Relaxed structures from a DFT study of the step O-H* + Hf(NEtMe)4 → O-Hf(NEtMe)3* + HNEtMe on α-cristobalite SiO2(101) with 4.9 single silanols per nm²

They can include metastable forms, forms that only their symmetry keeps from distorting, and reference structures, such as a clean host or a free molecule. Many lattices were held, and may come from another functional. Learned potentials proposed many of the starting structures, and made any amorphous part.

A slab (9 C, 39 H, 1 Hf, 3 N, 64 O and 32 Si atoms), relaxed in r2SCAN+rVV10 with the first 40 atoms held:
148
Lattice="12.8567 0 0 -2.0524 12.6918 0 0 0 23" pbc="T T F"
H 7.08 2.814 4.75
H 3.353 5.987 4.75
H -0.375 9.16 4.75
H 8.755 12.333 4.75
H 1.73 0.184 5.224
H 10.859 3.357 5.224
H 7.132 6.53 5.224
H 3.405 9.703 5.224
O 5.86 1.102 6.082
Si 6.589 2.542 6.105
O 2.133 4.275 6.082
Si 2.862 5.715 6.105
O 11.262 7.448 6.082
Si -0.866 8.888 6.105
O 7.535 10.621 6.082
Si 8.264 12.061 6.105
O 9.267 0.518 6.523
O 5.539 3.691 6.523
O 1.812 6.864 6.523
O 10.941 10.037 6.523
Si 2.254 0.295 6.593
O 0 2.816 6.648
Si 11.383 3.467 6.593
O 9.129 5.989 6.648
Si 7.656 6.64 6.593
O 5.402 9.162 6.648
Si 3.929 9.813 6.593
O 1.675 12.335 6.648
O 2.383 1.84 7.04
O 11.512 5.013 7.04
O 7.785 8.186 7.04
O 4.058 11.358 7.04
Si 5.232 0.017 7.095
Si 1.505 3.19 7.095
Si 10.634 6.363 7.095
Si 6.907 9.536 7.095
O 7.806 2.577 7.164
O 4.078 5.75 7.164
O 0.351 8.923 7.164
O 9.481 12.096 7.164
Si 9.107 1.72 7.603
O 10.408 2.677 7.617
Si 5.379 4.892 7.602
O 6.681 5.85 7.615
Si 1.651 8.063 7.601
O 2.953 9.021 7.616
Si 10.782 11.238 7.603
O -0.775 12.196 7.615
O 5.221 0.687 8.562
O 1.527 3.824 8.577
O 10.659 7.002 8.575
O 6.91 10.184 8.577
O 8.93 1.142 9.105
O 5.199 4.315 9.1
O 1.466 7.452 9.085
O 10.588 10.662 9.1
Si 4.541 0.443 10.004
O 0.072 2.164 10.004
Si 0.859 3.583 10.022
O 9.199 5.335 9.986
Si 9.985 6.752 10.013
O 5.466 8.514 9.992
Si 6.256 9.925 10.025
O 1.716 11.714 9.963
O -0.164 4.796 10.343
O 8.959 7.955 10.344
O 3.549 1.653 10.393
O 5.232 11.118 10.407
Si 9.409 1.357 10.639
Si 5.668 4.535 10.635
Si 1.936 7.695 10.617
Si 11.082 10.858 10.633
O 10.873 0.744 10.912
O 7.136 3.915 10.899
O 3.405 7.079 10.895
O 2.066 9.267 10.932
O -0.307 10.24 10.865
O 9.517 2.922 11.018
O 5.8 6.104 10.999
O -1.664 12.423 11.021
O 5.749 0.467 11.088
Si 12.427 1.116 11.143
Si 8.683 4.3 11.129
O 11.138 6.774 11.149
Si 4.949 7.469 11.128
O 7.425 9.949 11.144
Si 1.244 10.652 11.111
O 2.002 3.613 11.162
Si -0.385 5.919 11.491
Si 8.747 9.081 11.491
Si 5.001 12.305 11.474
O 8.345 0.574 11.582
Si 3.336 2.775 11.558
O 4.611 3.779 11.589
O 0.878 6.927 11.577
O 10.021 10.069 11.572
O 1.57 11.29 12.533
O -0.196 1.79 12.61
O 8.914 4.985 12.593
O 5.176 8.144 12.596
H 0.714 1.763 12.945
H 6.097 1.804 12.949
H 9.826 4.951 12.918
O -0.722 5.2 12.916
H 6.091 8.137 12.912
O 8.398 8.364 12.914
O 3.024 2.128 12.996
O 4.601 11.695 12.954
H -0.317 4.341 13.081
H 8.768 7.486 13.067
H 4.96 10.842 13.233
H 3.735 1.745 13.619
H 2.573 8.638 13.551
H -1.078 10.329 13.809
H -0.27 12.688 13.826
C 6.058 1.905 14.033
H 10.449 11.483 14.003
H 5.897 2.973 14.239
Hf 2.441 11.766 14.253
H 7.044 1.634 14.44
C -1.513 11.074 14.482
N 4.981 1.095 14.604
C 2.273 8.493 14.593
H 2.118 7.422 14.745
H 1.313 8.997 14.753
C -0.505 12.18 14.769
N 3.561 10.451 15.334
H 1.086 0.249 15.424
H 4.282 8.481 15.357
H 11.026 10.564 15.395
N 0.744 11.713 15.362
C 3.341 9.03 15.529
H 3.925 3.442 15.588
H 2.72 2.175 15.847
H 5.614 10.454 15.882
C 4.756 1.482 16.014
H 4.811 12.031 15.956
C 4.664 10.958 16.128
C 3.689 2.554 16.181
H 5.71 1.829 16.439
H 4.465 0.605 16.606
H 3.058 8.833 16.578
C 0.593 11.282 16.735
H -0.106 10.441 16.843
H 1.558 10.958 17.136
H 3.601 2.856 17.229
H 4.494 10.816 17.207
H 0.218 12.1 17.374

A slab (9 C, 39 H, 1 Hf, 3 N, 64 O and 32 Si atoms), relaxed in rev-vdW-DF2 with the first 40 atoms held:
148
Lattice="12.8567 0 0 -2.0524 12.6918 0 0 0 23" pbc="T T F"
H 7.08 2.814 4.75
H 3.353 5.987 4.75
H -0.375 9.16 4.75
H 8.755 12.333 4.75
H 1.73 0.184 5.224
H 10.859 3.357 5.224
H 7.132 6.53 5.224
H 3.405 9.703 5.224
O 5.86 1.102 6.082
Si 6.589 2.542 6.105
O 2.133 4.275 6.082
Si 2.862 5.715 6.105
O 11.262 7.448 6.082
Si -0.866 8.888 6.105
O 7.535 10.621 6.082
Si 8.264 12.061 6.105
O 9.267 0.518 6.523
O 5.539 3.691 6.523
O 1.812 6.864 6.523
O 10.941 10.037 6.523
Si 2.254 0.295 6.593
O 0 2.816 6.648
Si 11.383 3.467 6.593
O 9.129 5.989 6.648
Si 7.656 6.64 6.593
O 5.402 9.162 6.648
Si 3.929 9.813 6.593
O 1.675 12.335 6.648
O 2.383 1.84 7.04
O 11.512 5.013 7.04
O 7.785 8.186 7.04
O 4.058 11.358 7.04
Si 5.232 0.017 7.095
Si 1.505 3.19 7.095
Si 10.634 6.363 7.095
Si 6.907 9.536 7.095
O 7.806 2.577 7.164
O 4.078 5.75 7.164
O 0.351 8.923 7.164
O 9.481 12.096 7.164
Si 9.109 1.715 7.625
O 10.418 2.679 7.648
Si 5.379 4.887 7.625
O 6.69 5.85 7.647
Si 1.652 8.058 7.624
O 2.962 9.022 7.647
Si 10.782 11.233 7.625
O -0.765 12.195 7.648
O 5.223 0.688 8.578
O 1.527 3.846 8.582
O 10.661 7.015 8.585
O 6.91 10.196 8.588
O 8.927 1.128 9.137
O 5.182 4.295 9.13
O 1.456 7.442 9.119
O 10.567 10.646 9.129
Si 4.53 0.454 10.029
O 0.079 2.155 10.015
Si 0.847 3.599 10.031
O 9.187 5.332 10.002
Si 9.969 6.765 10.028
O 5.458 8.506 10.011
Si 6.239 9.937 10.042
O 1.715 11.705 10.006
O -0.209 4.803 10.345
O 8.924 7.972 10.347
O 3.514 1.668 10.394
O 5.191 11.13 10.412
Si 9.423 1.345 10.681
Si 5.67 4.51 10.675
Si 1.941 7.676 10.663
Si 11.085 10.837 10.669
O 7.143 3.863 10.932
O 3.413 7.033 10.939
O -0.305 10.181 10.888
O 10.892 0.71 10.96
O 5.839 6.089 11.039
O 2.103 9.255 10.996
O 5.735 0.509 11.137
O 9.559 2.92 11.065
O -1.619 12.41 11.063
Si 12.454 1.109 11.183
O 1.991 3.666 11.185
Si 8.69 4.292 11.168
O 11.118 6.808 11.187
Si 4.963 7.454 11.169
O 7.405 9.988 11.182
Si 1.244 10.635 11.165
Si -0.413 5.916 11.525
Si 8.72 9.085 11.526
Si 4.983 12.31 11.512
O 8.349 0.568 11.64
Si 3.305 2.778 11.592
O 0.873 6.911 11.636
O 10.016 10.064 11.636
O 4.612 3.763 11.657
O 8.912 4.998 12.639
O 5.2 8.141 12.646
O 1.53 11.281 12.605
O -0.151 1.803 12.654
O -0.78 5.171 12.947
H 6.134 8.137 12.946
O 8.341 8.339 12.944
H 0.786 1.802 12.957
O 2.944 2.101 13.016
H 9.837 4.965 12.965
O 4.573 11.682 12.998
H 6.114 1.684 13.126
H -0.393 4.286 13.091
H 8.694 7.438 13.075
H 4.945 10.819 13.267
H 2.642 8.63 13.577
H 3.659 1.709 13.676
H -1.208 10.287 13.975
H -0.299 12.641 13.997
C 5.977 1.848 14.202
H 10.377 11.52 14.187
H 5.857 2.94 14.333
Hf 2.393 11.732 14.348
C 2.37 8.422 14.625
N 4.801 1.119 14.71
H 6.91 1.551 14.725
H 2.296 7.329 14.734
C -1.599 11.058 14.66
H 1.372 8.852 14.821
C -0.528 12.114 14.942
H 4.396 8.502 15.377
N 3.553 10.437 15.422
H 4.25 3.744 15.541
N 0.721 11.576 15.486
H 1.117 0.193 15.636
H 2.715 2.844 15.609
C 3.418 8.996 15.57
H 10.919 10.559 15.582
C 4.462 1.619 16.067
C 3.706 2.951 16.079
H 5.589 10.582 16.055
H 4.654 12.099 16.145
C 4.585 11.003 16.278
H 3.848 0.862 16.582
H 3.153 8.75 16.623
H 5.4 1.723 16.653
C 0.577 11.032 16.824
H -0.093 10.15 16.859
H 3.561 3.29 17.118
H 1.558 10.722 17.215
H 4.381 10.812 17.353
H 0.153 11.789 17.521

A slab (9 C, 39 H, 1 Hf, 3 N, 64 O and 32 Si atoms), relaxed in PBEsol with the first 40 atoms held:
148
Lattice="12.8567 0 0 -2.0524 12.6918 0 0 0 23" pbc="T T F"
H 7.08 2.814 4.75
H 3.353 5.987 4.75
H -0.375 9.16 4.75
H 8.755 12.333 4.75
H 1.73 0.184 5.224
H 10.859 3.357 5.224
H 7.132 6.53 5.224
H 3.405 9.703 5.224
O 5.86 1.102 6.082
Si 6.589 2.542 6.105
O 2.133 4.275 6.082
Si 2.862 5.715 6.105
O 11.262 7.448 6.082
Si -0.866 8.888 6.105
O 7.535 10.621 6.082
Si 8.264 12.061 6.105
O 9.267 0.518 6.523
O 5.539 3.691 6.523
O 1.812 6.864 6.523
O 10.941 10.037 6.523
Si 2.254 0.295 6.593
O 0 2.816 6.648
Si 11.383 3.467 6.593
O 9.129 5.989 6.648
Si 7.656 6.64 6.593
O 5.402 9.162 6.648
Si 3.929 9.813 6.593
O 1.675 12.335 6.648
O 2.383 1.84 7.04
O 11.512 5.013 7.04
O 7.785 8.186 7.04
O 4.058 11.358 7.04
Si 5.232 0.017 7.095
Si 1.505 3.19 7.095
Si 10.634 6.363 7.095
Si 6.907 9.536 7.095
O 7.806 2.577 7.164
O 4.078 5.75 7.164
O 0.351 8.923 7.164
O 9.481 12.096 7.164
Si 9.115 1.72 7.622
O 10.414 2.685 7.635
Si 5.379 4.888 7.624
O 6.686 5.851 7.633
Si 1.655 8.06 7.618
O 2.958 9.026 7.636
Si 10.783 11.235 7.62
O -0.766 12.192 7.636
O 5.213 0.66 8.585
O 1.52 3.866 8.561
O 10.664 7.01 8.582
O 6.888 10.188 8.589
O 5.198 4.312 9.133
O 1.478 7.46 9.119
O 10.575 10.665 9.13
O 8.984 1.161 9.152
Si 4.508 0.511 10.04
O 0.074 2.204 10.013
Si 0.846 3.642 10.012
O 9.112 5.394 9.988
Si 9.95 6.79 10.012
O 5.401 8.559 10.038
Si 6.22 9.962 10.046
O 1.677 11.774 10.098
O 3.524 1.75 10.35
O -0.22 4.846 10.29
O 8.942 8.029 10.303
O 5.207 11.183 10.425
Si 9.433 1.428 10.702
Si 5.615 4.546 10.694
Si 1.904 7.714 10.672
Si 11.044 10.889 10.678
O 7.095 3.945 11.012
O 5.767 6.13 11.027
O 3.37 7.113 11.027
O 2.033 9.294 10.99
O -0.351 10.252 10.953
O -1.683 12.457 11.048
O 5.729 0.563 11.135
O 10.898 0.863 11.094
O 9.5 3.005 11.063
O 1.997 3.759 11.135
Si 12.488 1.2 11.228
Si 8.643 4.376 11.178
O 11.081 6.803 11.182
Si 4.93 7.505 11.2
O 7.387 9.997 11.179
Si 1.2 10.673 11.206
Si -0.438 5.921 11.491
Si 8.709 9.104 11.503
Si 4.985 12.378 11.494
O 8.342 0.637 11.633
Si 3.248 2.797 11.609
O 0.821 6.945 11.62
O 9.977 10.109 11.641
O 4.567 3.792 11.669
O 8.935 5.101 12.629
O 0.046 1.884 12.654
O 5.243 8.171 12.668
O 1.517 11.232 12.684
H 1.043 1.926 12.831
O -0.795 5.138 12.891
H 9.885 5.069 12.889
H 8.64 7.377 12.947
H 6.203 8.184 12.889
O 8.328 8.305 12.89
O 2.861 2.072 12.967
H -0.413 4.241 12.989
O 4.571 11.766 12.994
H 6.102 1.802 13.071
H 4.921 10.887 13.24
H 2.673 8.51 13.681
H 3.951 1.677 13.965
H -1.195 10.628 14.044
H 1.922 0.226 14.168
C 6.005 1.944 14.157
H 6.001 3.032 14.336
Hf 2.431 11.79 14.318
H 10.488 11.928 14.381
N 4.758 1.321 14.639
H 6.885 1.506 14.66
C 2.471 8.37 14.757
C -1.505 11.379 14.79
H 2.452 7.286 14.948
H 1.468 8.776 14.979
C -0.365 12.341 15.087
H 3.191 3.457 15.361
H 4.529 8.611 15.368
N 3.555 10.479 15.354
C 3.533 9.054 15.592
N 0.857 11.7 15.566
H 11.012 10.845 15.694
H 1.354 0.408 15.833
H 4.852 3.947 15.798
C 4.425 1.801 16.006
H 5.539 10.949 16.003
H 4.399 12.311 16.004
C 4.025 3.266 16.057
C 4.476 11.214 16.191
H 3.601 1.171 16.38
H 5.299 1.609 16.66
H 3.349 8.866 16.675
H -0.048 10.299 16.889
C 0.717 11.101 16.87
H 3.695 3.523 17.077
H 1.674 10.658 17.192
H 4.275 11.063 17.274
H 0.411 11.854 17.631
